Relaxed structures from a DFT study of these cases:
- bis(ethylcyclopentadienyl)ruthenium adsorbed on a full inhibitor layer of ethanol (bound by EtOH + OH* → C2H5O* + H2O; 4.1 per nm²) on amorphous TiO2 with 4.1 OH per nm²
- the reaction [C2H5O]* + Ru(EtCp)2 → EtCp* + [C2H5O]Ru(EtCp) (Ru(EtCp)2 = bis(ethylcyclopentadienyl)ruthenium) at a full inhibitor layer of ethanol (bound by EtOH + OH* → C2H5O* + H2O; 4.1 per nm²) on amorphous TiO2 with 4.1 OH per nm²
- bis(ethylcyclopentadienyl)ruthenium adsorbed on a full inhibitor layer of ethanol (bound by EtOH + OH* → C2H5O* + H2O; 4.1 per nm²), less one molecule per cell, on amorphous TiO2 with 4.1 OH per nm²
- the reaction O-H* + Ru(EtCp)2 → O-Ru(EtCp)* + EtCpH (Ru(EtCp)2 = bis(ethylcyclopentadienyl)ruthenium) at a full inhibitor layer of ethanol (bound by EtOH + OH* → C2H5O* + H2O; 4.1 per nm²), less one molecule per cell, on amorphous TiO2 with 4.1 OH per nm²
- the reaction [C2H5O]* + Ru(EtCp)2 → EtCp* + [C2H5O]Ru(EtCp) (Ru(EtCp)2 = bis(ethylcyclopentadienyl)ruthenium) at a full inhibitor layer of ethanol (bound by EtOH + OH* → C2H5O* + H2O; 4.1 per nm²), less one molecule per cell, on amorphous TiO2 with 4.1 OH per nm²

They can include metastable forms and reference structures, such as a clean host or a free molecule. Learned potentials proposed many of the starting structures, and made any amorphous part.

A slab (C10H26O75Ti36), relaxed in r2SCAN+rVV10 with the first 47 atoms held:
147
Lattice="13 0 0 -6.5 11.2583 0 0 0 27.5" pbc="T T F"
O 7.145 3.862 6
O -3.152 5.491 6.403
O 4.19 3.112 6.476
O 3.922 0.177 6.751
Ti 8.773 4.061 6.781
O -2.293 8.465 6.923
O 9.6 2.466 7.042
Ti 5.65 3.967 7.069
Ti -2.344 6.75 7.476
Ti 3.905 1.723 7.724
O 5.365 5.664 7.66
Ti -2.189 10.043 7.885
O -0.652 6.258 7.987
Ti 9.406 1.253 8.396
O 8.118 4.448 8.43
O 4.618 8.38 8.356
O 4.009 11.092 8.418
O 5.609 2.754 8.466
O 7.615 0.843 8.588
O 2.293 1.978 8.579
O -0.467 9.516 8.633
O -3.709 9.711 8.83
Ti 5.281 6.845 9.042
O 4.681 0.531 9.054
O -3.212 6.684 9.059
O 7.301 7.459 9.077
O 1.489 4.777 9.332
O 6.505 10.214 9.357
Ti 4.756 9.804 9.48
Ti 6.247 1.338 9.596
Ti 8.244 5.801 9.605
Ti 0.101 5.889 9.558
Ti -5.105 9.102 9.731
O 9.809 2.031 9.945
O 3.756 6.204 9.909
Ti 1.299 1.832 10.098
Ti 0.307 9.35 10.187
O 2.165 9.78 10.227
O -0.526 1.768 10.281
O 6.402 5.481 10.282
O 0.693 7.411 10.531
Ti 2.87 4.807 10.566
O -1.097 5.112 10.661
O 4.293 3.589 10.766
O 5.373 8.192 10.752
O -0.17 11.157 10.923
O 1.778 0.325 10.963
O 6.787 2.582 11.07
O 8.908 5.026 11.148
Ti 10.99 1.408 11.193
O 1.801 3.077 11.329
O -1.368 8.972 11.302
O 4.401 10.719 11.267
O -4.401 8.731 11.428
Ti 5.799 4.27 11.452
Ti -2.446 4.925 11.824
Ti 2.684 10.074 11.953
O 1.99 5.447 12.127
O 8.804 0.709 12.172
O 10.692 3.046 12.152
Ti -2.847 8.589 12.298
O 4.695 5.627 12.386
Ti 1.472 7.261 12.369
Ti 5.058 7.542 12.376
O 3.142 8.168 12.412
O 0.943 9.406 12.425
O -2.475 6.755 12.509
Ti 7.502 1.836 12.646
Ti -0.725 10.435 12.635
Ti 2.19 0.136 12.725
O -2.683 10.577 12.748
O 6.817 7.006 12.986
O 11.933 1.2 13.075
Ti 1.87 3.488 13.192
O 6.326 3.928 13.327
O 6.278 0.767 13.45
O 2.239 1.707 13.54
O 5.495 8.987 13.524
O -5.537 10.363 13.596
O -2.205 4.749 13.793
O 0.512 7.027 13.791
Ti -1.453 2.976 13.88
O 0.266 3.582 13.984
Ti 7.346 8.368 13.994
Ti 5.494 10.841 13.959
O 8.378 2.622 14.117
O -3.714 8.191 14.066
O -1.063 9.239 14.075
O 3.566 10.559 14.089
Ti 4.757 5.006 14.216
O 3.229 4.079 14.268
Ti -2.948 6.422 14.356
O 4.364 6.726 14.728
H 7.189 0.365 14.851
O 8.539 5.643 14.928
Ti 7.459 4.179 15.012
Ti -0.131 8.253 15.219
O 10.779 2.44 15.414
O 7.899 0.349 15.523
O 1.579 8.855 15.488
O -1.593 6.743 15.611
O 6.004 11.249 15.605
O 5.896 4.714 15.677
O 6.842 8.064 15.699
Ti 2.811 10.124 15.691
Ti 9.047 1.908 15.795
H 1.348 1.938 15.926
H 0.51 5.099 15.899
H -5.054 10.717 15.965
Ti 5.103 7.645 16.148
H -2.517 9.912 16.219
O 8.167 3.25 16.519
O 4.146 9.133 16.482
C -5.874 11.244 16.467
H -1.895 4.971 16.632
C -1.313 5.892 16.742
C 1.042 1.398 16.821
C 0.168 5.589 16.81
O -0.803 8.942 16.784
O 9.688 0.413 16.97
H 0.756 6.5 16.975
C -2.105 9.379 17.089
H 0.225 1.941 17.295
H -2.757 8.509 17.263
H -6.136 10.661 17.356
H 1.891 1.369 17.508
H -1.654 6.42 17.637
H 0.371 4.933 17.659
O 5.002 6.774 17.707
H 11.168 1.468 17.921
H 4.849 10.967 17.93
C 10.63 0.522 18.033
H -1.464 11.156 18.123
C -2.088 10.279 18.308
H -3.101 10.615 18.544
H 3.368 7.319 18.825
C 4.405 6.986 18.967
H -1.69 9.747 19.173
H 5.174 8.974 19.26
C 9.914 0.45 19.365
H 9.187 1.258 19.461
H 4.38 6.022 19.487
H 2.888 10.757 19.463
C 5.18 8.01 19.773
H 6.214 7.689 19.901
H 10.634 0.531 20.183
H 4.729 8.142 20.759

A slab (C24H44O75RuTi36), relaxed in r2SCAN+rVV10 with the first 47 atoms held:
180
Lattice="13 0 0 -6.5 11.2583 0 0 0 32.5" pbc="T T F"
O 7.145 3.862 6
O -3.152 5.491 6.403
O 4.19 3.112 6.476
O 3.922 0.177 6.751
Ti 8.773 4.061 6.781
O -2.293 8.465 6.923
O 9.6 2.466 7.042
Ti 5.65 3.967 7.07
Ti -2.344 6.75 7.476
Ti 3.905 1.723 7.724
O 5.365 5.664 7.66
Ti -2.189 10.043 7.885
O -0.652 6.258 7.987
Ti 9.406 1.253 8.396
O 8.118 4.448 8.43
O 4.618 8.38 8.356
O 4.009 11.092 8.418
O 5.609 2.754 8.466
O 7.615 0.843 8.588
O 2.293 1.978 8.579
O -0.467 9.516 8.633
O -3.709 9.711 8.83
Ti 5.281 6.845 9.042
O 4.681 0.531 9.054
O -3.212 6.684 9.059
O 7.301 7.459 9.077
O 1.489 4.777 9.332
O 6.505 10.214 9.358
Ti 4.756 9.804 9.48
Ti 6.247 1.338 9.596
Ti 8.244 5.801 9.605
Ti 0.101 5.889 9.558
Ti -5.105 9.102 9.731
O 9.809 2.031 9.945
O 3.756 6.204 9.909
Ti 1.299 1.832 10.098
Ti 0.307 9.35 10.187
O 2.165 9.78 10.227
O -0.526 1.768 10.281
O 6.402 5.481 10.282
O 0.693 7.411 10.531
Ti 2.87 4.807 10.566
O -1.097 5.112 10.661
O 4.293 3.589 10.766
O 5.373 8.192 10.752
O -0.17 11.157 10.923
O 1.778 0.325 10.963
O 6.802 2.584 11.114
Ti 10.988 1.398 11.183
O 8.906 5.043 11.157
O 4.405 10.72 11.248
O 1.8 3.075 11.334
O -1.367 8.969 11.306
Ti 5.798 4.256 11.442
O -4.397 8.707 11.427
Ti -2.444 4.918 11.819
Ti 2.676 10.101 11.962
O 10.705 3.04 12.138
O 1.957 5.449 12.128
O 8.809 0.725 12.176
O 4.637 5.628 12.327
Ti -2.834 8.587 12.294
Ti 1.485 7.274 12.38
Ti 5.03 7.54 12.361
O 3.141 8.162 12.36
O 0.947 9.431 12.44
O -2.431 6.749 12.519
Ti 2.189 0.125 12.728
Ti 7.5 1.827 12.707
Ti -0.718 10.485 12.654
O -2.694 10.557 12.757
O 6.789 6.918 13.028
O 11.942 1.182 13.059
Ti 1.844 3.476 13.201
O 6.129 0.86 13.371
O 6.197 3.967 13.371
O 2.241 1.703 13.543
O 5.554 8.965 13.473
O -5.51 10.333 13.613
O -2.201 4.734 13.782
Ti -1.473 2.946 13.868
O 0.64 7.134 13.89
Ti 5.524 10.82 13.927
O 8.38 2.853 14.023
O 0.249 3.558 14.01
Ti 7.343 8.296 13.995
O 3.618 10.462 13.955
O -3.72 8.139 14.072
O -1.065 9.254 14.096
Ti 4.661 5.081 14.151
O 3.178 4.093 14.309
Ti -2.894 6.402 14.357
O 4.199 6.823 14.575
Ti 7.357 4.293 14.947
O 8.619 5.608 15.033
O 8.125 0.448 15.105
Ti -0.146 8.323 15.271
O 10.702 2.434 15.376
O -1.454 6.66 15.545
O 12.518 0.033 15.573
O 5.847 5.051 15.614
Ti 2.803 10.234 15.589
Ti 8.928 1.898 15.68
H 0.898 5.326 15.738
O 6.788 7.975 15.697
O 1.482 9.03 15.733
H 1.614 1.73 15.888
Ti 4.999 7.613 16.035
H -5.134 10.523 16.008
O 4.198 9.178 16.282
H -2.757 9.852 16.34
H -1.467 4.771 16.368
O 7.765 3.149 16.453
C -5.892 11.171 16.463
C -1.045 5.759 16.584
H -2.96 8.135 16.647
H 6.299 1.282 16.717
C 0.462 5.663 16.677
C 1.212 1.265 16.788
O -1.035 8.858 16.837
O 9.667 0.468 16.934
H 4.652 3.384 16.993
H 0.912 6.622 16.964
C -2.421 9.031 16.992
H 0.472 1.939 17.226
H 7.413 6.41 17.267
H 11.521 1.177 17.425
H 9.628 4.907 17.42
H 6.751 10.662 17.365
H 2.028 1.134 17.505
H 0.719 4.947 17.461
H -1.465 6.133 17.524
H 4.986 0.712 17.727
C 5.775 1.48 17.652
O 4.574 6.846 17.656
C 5.203 2.872 17.769
C 10.634 0.794 17.93
H 2.729 7.751 17.901
C 7.728 5.832 18.122
C 8.934 5.07 18.23
H 4.905 10.072 18.285
C -2.823 9.291 18.433
H 8.271 0.185 18.473
H 10.199 1.608 18.523
Ru 7.218 3.708 18.478
C 3.531 7.302 18.501
H -3.914 9.32 18.503
H 2.721 5.317 18.709
H -0.116 9.915 18.765
H -2.427 10.236 18.805
C 4.479 10.9 18.848
C 6.661 1.489 18.887
C 5.192 3.257 19.116
H -2.459 8.491 19.084
H 3.915 8.096 19.154
C 7.585 0.391 19.29
H 10.861 3.417 19.278
C 2.972 6.171 19.341
C 7.047 5.684 19.358
H 3.597 10.537 19.378
H 4.625 4.067 19.545
C 9.044 4.48 19.516
H 6.089 6.125 19.586
C 0.364 10.346 19.645
H 5.208 11.241 19.589
C 6.108 2.398 19.81
H 2.066 6.499 19.858
H 1.084 9.613 20.019
H 8.186 0.735 20.14
C 10.254 3.823 20.091
H 3.689 5.847 20.099
C 7.84 4.844 20.21
H -1.59 5.655 20.26
H -0.394 10.501 20.418
H 9.967 2.981 20.727
H 6.334 2.432 20.867
C -1.906 4.823 20.894
H 7.599 4.565 21.226
H -1.013 4.344 21.298
H -2.477 5.239 21.726

A slab (C17H34O75RuTi36), relaxed in r2SCAN+rVV10 with the first 47 atoms held:
163
Lattice="13 0 0 -6.5 11.2583 0 0 0 32.5" pbc="T T F"
O 7.145 3.862 6
O -3.152 5.491 6.403
O 4.19 3.112 6.476
O 3.922 0.177 6.751
Ti 8.773 4.061 6.781
O -2.293 8.465 6.923
O 9.6 2.466 7.042
Ti 5.65 3.967 7.07
Ti -2.344 6.75 7.476
Ti 3.905 1.723 7.724
O 5.365 5.664 7.66
Ti -2.189 10.043 7.885
O -0.652 6.258 7.987
Ti 9.406 1.253 8.396
O 8.118 4.448 8.43
O 4.618 8.38 8.356
O 4.009 11.092 8.418
O 5.609 2.754 8.466
O 7.615 0.843 8.588
O 2.293 1.978 8.579
O -0.467 9.516 8.633
O -3.709 9.711 8.83
Ti 5.281 6.845 9.042
O 4.681 0.531 9.054
O -3.212 6.684 9.059
O 7.301 7.459 9.077
O 1.489 4.777 9.332
O 6.505 10.214 9.358
Ti 4.756 9.804 9.48
Ti 6.247 1.338 9.596
Ti 8.244 5.801 9.605
Ti 0.101 5.889 9.558
Ti -5.105 9.102 9.731
O 9.809 2.031 9.945
O 3.756 6.204 9.909
Ti 1.299 1.832 10.098
Ti 0.307 9.35 10.187
O 2.165 9.78 10.227
O -0.526 1.768 10.281
O 6.402 5.481 10.282
O 0.693 7.411 10.531
Ti 2.87 4.807 10.566
O -1.097 5.112 10.661
O 4.293 3.589 10.766
O 5.373 8.192 10.752
O -0.17 11.157 10.923
O 1.778 0.325 10.963
Ti 10.986 1.397 11.182
O 6.79 2.566 11.171
O 8.897 5.051 11.162
O 1.808 3.071 11.34
O -1.394 8.989 11.26
O 4.425 10.713 11.251
Ti 5.792 4.249 11.444
O -4.416 8.719 11.426
Ti -2.447 4.935 11.815
Ti 2.683 10.075 11.96
O 8.835 0.719 12.099
O 10.719 3.062 12.125
O 1.955 5.444 12.122
Ti -2.841 8.618 12.283
O 4.621 5.624 12.374
Ti 1.467 7.258 12.381
Ti 5.029 7.524 12.36
O 3.133 8.133 12.362
O 0.938 9.427 12.439
O -2.446 6.78 12.485
Ti -0.744 10.49 12.622
Ti 2.167 0.144 12.735
Ti 7.543 1.752 12.744
O -2.716 10.593 12.733
O 11.941 1.213 13.042
O 6.766 6.897 13.095
Ti 1.859 3.485 13.204
O 6.081 0.843 13.352
O 6.144 4.007 13.388
O 5.53 8.946 13.498
O 2.234 1.717 13.568
O -5.54 10.343 13.61
Ti -1.467 2.984 13.849
O -2.17 4.775 13.774
O 8.439 2.973 13.885
O 0.599 7.062 13.88
O 3.609 10.456 13.865
Ti 5.502 10.829 13.874
O 0.257 3.571 13.993
Ti 7.316 8.306 14.042
O -1.168 9.159 13.99
O -3.753 8.181 14.056
Ti 4.67 5.101 14.231
O 3.183 4.131 14.324
Ti -2.894 6.464 14.32
O 4.206 6.839 14.638
O 8.187 0.609 14.786
Ti 7.41 4.348 14.774
O 8.618 5.693 14.957
Ti -0.191 8.322 15.185
O 10.695 2.462 15.368
O 12.41 0.05 15.533
O 1.446 9.097 15.486
Ti 2.711 10.323 15.476
Ti 8.929 1.99 15.597
O -1.568 6.768 15.605
O 5.9 4.956 15.743
O 6.733 8.062 15.748
H 0.29 4.893 16.004
Ti 4.913 7.805 16.029
H -5.164 10.828 16.017
H 1.132 2.045 16.09
O 7.745 3.237 16.311
O 4.073 9.364 16.299
H -2.543 10.111 16.288
C 0.457 0.038 16.477
H -2.117 5.114 16.703
C -1.418 5.956 16.778
O -0.905 8.977 16.77
O 9.336 0.531 16.901
C 0.782 1.446 16.932
H 2.837 4.85 16.928
C 0.004 5.464 16.888
H -2.909 8.493 16.868
H 0.695 6.305 17.002
C -2.235 9.351 17.021
H 6.649 10.658 17.315
H -0.1 1.93 17.358
O 4.485 6.923 17.532
Ru 7.016 4.631 17.609
H -1.692 6.571 17.642
H 1.572 1.418 17.687
H 11.177 0.229 17.756
H 0.111 4.831 17.771
C 3.171 4.956 17.962
H 8.877 6.723 17.958
C 10.173 0.534 18.054
H 4.089 4.375 18.079
H 2.53 7.019 18.145
C 3.432 6.412 18.303
H 10.228 1.564 18.432
C -2.386 9.882 18.433
C 8.258 6.042 18.524
H 6.226 1.789 18.642
H 2.404 4.54 18.618
H -3.424 10.171 18.622
H -1.749 10.756 18.579
H 3.12 9.834 18.73
H 9.551 4.216 18.771
H 6.365 7.211 18.776
C 8.612 4.719 18.96
C 6.923 6.31 18.966
C 3.114 10.859 19.105
H -2.099 9.122 19.163
H 3.703 6.516 19.363
H 2.088 11.131 19.359
C 7.475 4.131 19.597
C 6.427 5.136 19.586
C 6.186 1.955 19.721
H 8.314 2.22 19.933
H 5.251 2.472 19.946
H 5.431 5.005 19.984
H 3.723 10.901 20.011
H 6.155 0.982 20.214
C 7.397 2.759 20.187
H 7.384 2.846 21.28

A slab (C10H26O75Ti36), relaxed in r2SCAN+rVV10 with the first 47 atoms held:
147
Lattice="13 0 0 -6.5 11.2583 0 0 0 27.5" pbc="T T F"
O 7.145 3.862 6
O -3.152 5.491 6.403
O 4.19 3.112 6.476
O 3.922 0.177 6.751
Ti 8.773 4.061 6.781
O -2.293 8.465 6.923
O 9.6 2.466 7.042
Ti 5.65 3.967 7.069
Ti -2.344 6.75 7.476
Ti 3.905 1.723 7.724
O 5.365 5.664 7.66
Ti -2.189 10.043 7.885
O -0.652 6.258 7.987
Ti 9.406 1.253 8.396
O 8.118 4.448 8.43
O 4.618 8.38 8.356
O 4.009 11.092 8.418
O 5.609 2.754 8.466
O 7.615 0.843 8.588
O 2.293 1.978 8.579
O -0.467 9.516 8.633
O -3.709 9.711 8.83
Ti 5.281 6.845 9.042
O 4.681 0.531 9.054
O -3.212 6.684 9.059
O 7.301 7.459 9.077
O 1.489 4.777 9.332
O 6.505 10.214 9.357
Ti 4.756 9.804 9.48
Ti 6.247 1.338 9.596
Ti 8.244 5.801 9.605
Ti 0.101 5.889 9.558
Ti -5.105 9.102 9.731
O 9.809 2.031 9.945
O 3.756 6.204 9.909
Ti 1.299 1.832 10.098
Ti 0.307 9.35 10.187
O 2.165 9.78 10.227
O -0.526 1.768 10.281
O 6.402 5.481 10.282
O 0.693 7.411 10.531
Ti 2.87 4.807 10.566
O -1.097 5.112 10.661
O 4.293 3.589 10.766
O 5.373 8.192 10.752
O -0.17 11.157 10.923
O 1.778 0.325 10.963
O 6.789 2.588 11.062
O 8.909 5.031 11.15
Ti 10.99 1.407 11.192
O 1.8 3.08 11.328
O -1.357 8.963 11.33
O 4.402 10.719 11.262
O -4.425 8.72 11.429
Ti 5.799 4.27 11.45
Ti -2.444 4.922 11.824
Ti 2.683 10.079 11.953
O 1.988 5.453 12.124
O 8.804 0.704 12.162
O 10.686 3.046 12.154
Ti -2.868 8.58 12.284
O 4.694 5.627 12.392
Ti 1.48 7.266 12.369
Ti 5.062 7.543 12.373
O 3.144 8.157 12.413
O 0.948 9.389 12.419
O -2.464 6.755 12.509
Ti 7.495 1.829 12.634
Ti 2.205 0.14 12.726
Ti -0.721 10.413 12.668
O -2.683 10.545 12.759
O 6.82 7.003 12.983
O 11.949 1.209 13.061
Ti 1.878 3.493 13.192
O 6.334 3.931 13.317
O 6.272 0.775 13.44
O 2.273 1.715 13.53
O 5.514 9.001 13.489
O -5.518 10.374 13.604
O -2.2 4.751 13.795
O 0.536 7.01 13.818
Ti -1.446 2.975 13.875
Ti 5.506 10.852 13.947
O 0.274 3.576 13.979
O -3.71 8.195 14.049
Ti 7.348 8.374 13.977
O 8.378 2.612 14.107
O 3.591 10.574 14.07
Ti 4.765 5.009 14.22
O -0.995 9.321 14.181
O 3.233 4.094 14.27
Ti -2.949 6.423 14.35
H 7.199 0.353 14.848
O 4.404 6.726 14.758
O 8.527 5.649 14.913
Ti 7.469 4.168 14.989
Ti -0.076 8.205 15.226
O 10.784 2.432 15.405
O 1.625 8.88 15.378
O 7.905 0.346 15.524
O 12.492 0.004 15.596
O -1.629 6.784 15.624
O 5.902 4.662 15.678
O 6.839 8.077 15.686
Ti 2.85 10.125 15.681
Ti 9.051 1.905 15.788
H 1.511 1.799 15.866
H 0.083 4.765 16.058
H -5.136 10.596 16.091
Ti 5.132 7.64 16.189
O 8.186 3.261 16.509
O 4.152 9.133 16.496
C -5.927 11.229 16.509
H -2.316 5.18 16.739
C 1.098 1.366 16.776
C -1.55 5.961 16.813
C -0.174 5.35 16.942
O 9.691 0.427 16.974
O -0.394 8.628 16.985
H 0.309 2.022 17.145
H 0.585 6.124 17.089
H 6.716 10.746 17.424
H 1.893 1.32 17.524
H 7.731 5.946 17.5
H -0.391 11.251 17.525
H 11.425 1.26 17.689
H -1.786 6.611 17.657
O 5.165 6.73 17.717
H -0.146 4.695 17.815
H 1.29 9.431 17.839
C 10.638 0.582 18.029
H 5.609 4.781 18.132
C 0.222 9.261 18.066
H 4.585 10.862 18.218
C -0.459 10.579 18.381
C 5.839 5.779 18.516
C 7.335 6.013 18.514
H -1.512 10.412 18.615
H 7.572 7.003 18.91
H 0.193 8.594 18.939
H 9.482 2.09 19.059
H 7.832 5.257 19.126
H 0.016 11.06 19.239
C 9.949 1.123 19.264
H 5.435 5.86 19.532
H 9.174 0.435 19.604
H 10.672 1.257 20.07

A slab (C15H30O74Ti36), relaxed in r2SCAN+rVV10 with the first 47 atoms held:
155
Lattice="13 0 0 -6.5 11.2583 0 0 0 32.5" pbc="T T F"
O 7.145 3.862 6
O -3.152 5.491 6.403
O 4.19 3.112 6.476
O 3.922 0.177 6.751
Ti 8.773 4.061 6.781
O -2.293 8.465 6.923
O 9.6 2.466 7.042
Ti 5.65 3.967 7.07
Ti -2.344 6.75 7.476
Ti 3.905 1.723 7.724
O 5.365 5.664 7.66
Ti -2.189 10.043 7.885
O -0.652 6.258 7.987
Ti 9.406 1.253 8.396
O 8.118 4.448 8.43
O 4.618 8.38 8.356
O 4.009 11.092 8.418
O 5.609 2.754 8.466
O 7.615 0.843 8.588
O 2.293 1.978 8.579
O -0.467 9.516 8.633
O -3.709 9.711 8.83
Ti 5.281 6.845 9.042
O 4.681 0.531 9.054
O -3.212 6.684 9.059
O 7.301 7.459 9.077
O 1.489 4.777 9.332
O 6.505 10.214 9.358
Ti 4.756 9.804 9.48
Ti 6.247 1.338 9.596
Ti 8.244 5.801 9.605
Ti 0.101 5.889 9.558
Ti -5.105 9.102 9.731
O 9.809 2.031 9.945
O 3.756 6.204 9.909
Ti 1.299 1.832 10.098
Ti 0.307 9.35 10.187
O 2.165 9.78 10.227
O -0.526 1.768 10.281
O 6.402 5.481 10.282
O 0.693 7.411 10.531
Ti 2.87 4.807 10.566
O -1.097 5.112 10.661
O 4.293 3.589 10.766
O 5.373 8.192 10.752
O -0.17 11.157 10.923
O 1.778 0.325 10.963
O 6.78 2.585 11.047
O 8.912 5.023 11.144
Ti 10.99 1.407 11.19
O 1.804 3.075 11.33
O -1.369 8.968 11.329
O 4.401 10.716 11.265
O -4.405 8.72 11.425
Ti 5.802 4.273 11.454
Ti -2.447 4.926 11.828
Ti 2.681 10.086 11.96
O 8.786 0.709 12.145
O 10.692 3.047 12.148
O 1.999 5.448 12.126
Ti -2.866 8.579 12.308
Ti 1.471 7.26 12.366
Ti 5.068 7.542 12.367
O 3.148 8.148 12.437
O 0.945 9.396 12.422
O 4.713 5.624 12.454
O -2.49 6.748 12.526
Ti 7.482 1.841 12.632
Ti -0.729 10.424 12.643
Ti 2.188 0.138 12.729
O -2.691 10.559 12.774
O 6.82 7.009 13.009
O 11.941 1.201 13.06
Ti 1.878 3.49 13.191
O 6.416 3.909 13.275
O 6.264 0.777 13.437
O 2.242 1.709 13.549
O 5.488 8.983 13.503
O -5.542 10.363 13.589
O -2.246 4.733 13.809
O 0.483 7.002 13.772
Ti -1.45 2.97 13.871
Ti 5.48 10.837 13.941
O 0.263 3.594 13.961
Ti 7.321 8.376 14.022
O 3.557 10.579 14.045
O 8.41 2.555 14.123
O -3.726 8.188 14.08
O -1.022 9.277 14.129
O 3.227 4.095 14.276
Ti 4.794 4.961 14.272
Ti -2.99 6.409 14.371
H 7.201 0.346 14.85
Ti 7.512 4.086 14.985
O 8.493 5.638 14.969
O 4.52 6.595 15.022
Ti -0.102 8.22 15.214
O 10.816 2.401 15.409
O 1.631 8.789 15.409
O 7.902 0.309 15.53
O -1.625 6.749 15.614
O 5.988 11.247 15.586
O 5.893 4.344 15.664
O 6.832 8.111 15.735
Ti 2.824 10.079 15.651
Ti 9.094 1.851 15.803
H 0.444 5.047 15.83
H -2.334 10.687 15.923
H -5.034 10.856 15.917
H 1.173 2.06 15.965
C 0.61 0.041 16.44
Ti 5.185 7.619 16.419
O 4.18 9.126 16.393
O 8.266 3.221 16.526
H -1.956 4.962 16.607
C -1.345 5.865 16.722
C 0.912 1.469 16.842
C 0.126 5.516 16.761
O -0.613 8.811 16.875
O 9.697 0.356 16.968
H 0.74 6.404 16.95
C -2.166 10.653 17.001
H 5.148 0.079 17.246
H -2.633 8.555 17.156
H 0.05 1.927 17.327
H -6.096 10.666 17.312
C -1.822 9.242 17.443
H 1.758 1.49 17.533
H -3.073 10.993 17.508
H 0.315 4.822 17.584
H 4.198 5.037 17.592
H -1.655 6.383 17.634
H 6.842 5.347 17.654
H 8.15 8.312 17.759
H 4.911 11.001 17.903
C 4.718 5.904 17.967
C 6.122 6.072 17.996
C 10.581 0.428 18.079
H 10.986 1.444 18.137
C 4.132 7.086 18.472
H 3.075 7.299 18.536
C 6.416 7.353 18.526
H -1.725 9.2 18.536
H 8.912 6.086 18.592
C 7.781 7.935 18.72
C 5.18 7.975 18.812
H 5.057 8.982 19.183
C 9.834 0.07 19.345
C 8.777 6.922 19.281
H 2.922 10.321 19.271
H -3.249 7.385 19.443
H 7.708 8.798 19.387
H 9.011 0.764 19.518
H 10.506 0.108 20.206
H 8.43 6.515 20.232

A molecule (C9H14ORu), relaxed in r2SCAN+rVV10:
25
C9H14ORu
C 1.591 -2.338 -1.114
C 0.824 -2.147 -2.405
O -0.045 -1.044 -2.323
H 2.262 -3.197 -1.185
H 0.9 -2.501 -0.286
H 2.183 -1.447 -0.894
H 1.511 -1.984 -3.244
H 0.23 -3.04 -2.636
Ru -0.682 0.405 -1.366
C -1.872 0.946 0.3
C -0.486 0.82 0.67
C 0.072 -0.075 1.723
C 0.031 0.581 3.106
C 0.238 1.799 -0.102
C -0.697 2.504 -0.927
C -1.995 1.982 -0.671
H -2.678 0.334 0.679
H -0.496 -1.009 1.737
H 1.101 -0.336 1.464
H -0.993 0.83 3.388
H 0.612 1.504 3.116
H 0.44 -0.087 3.866
H 1.305 1.965 -0.066
H -0.455 3.268 -1.65
H -2.903 2.269 -1.178
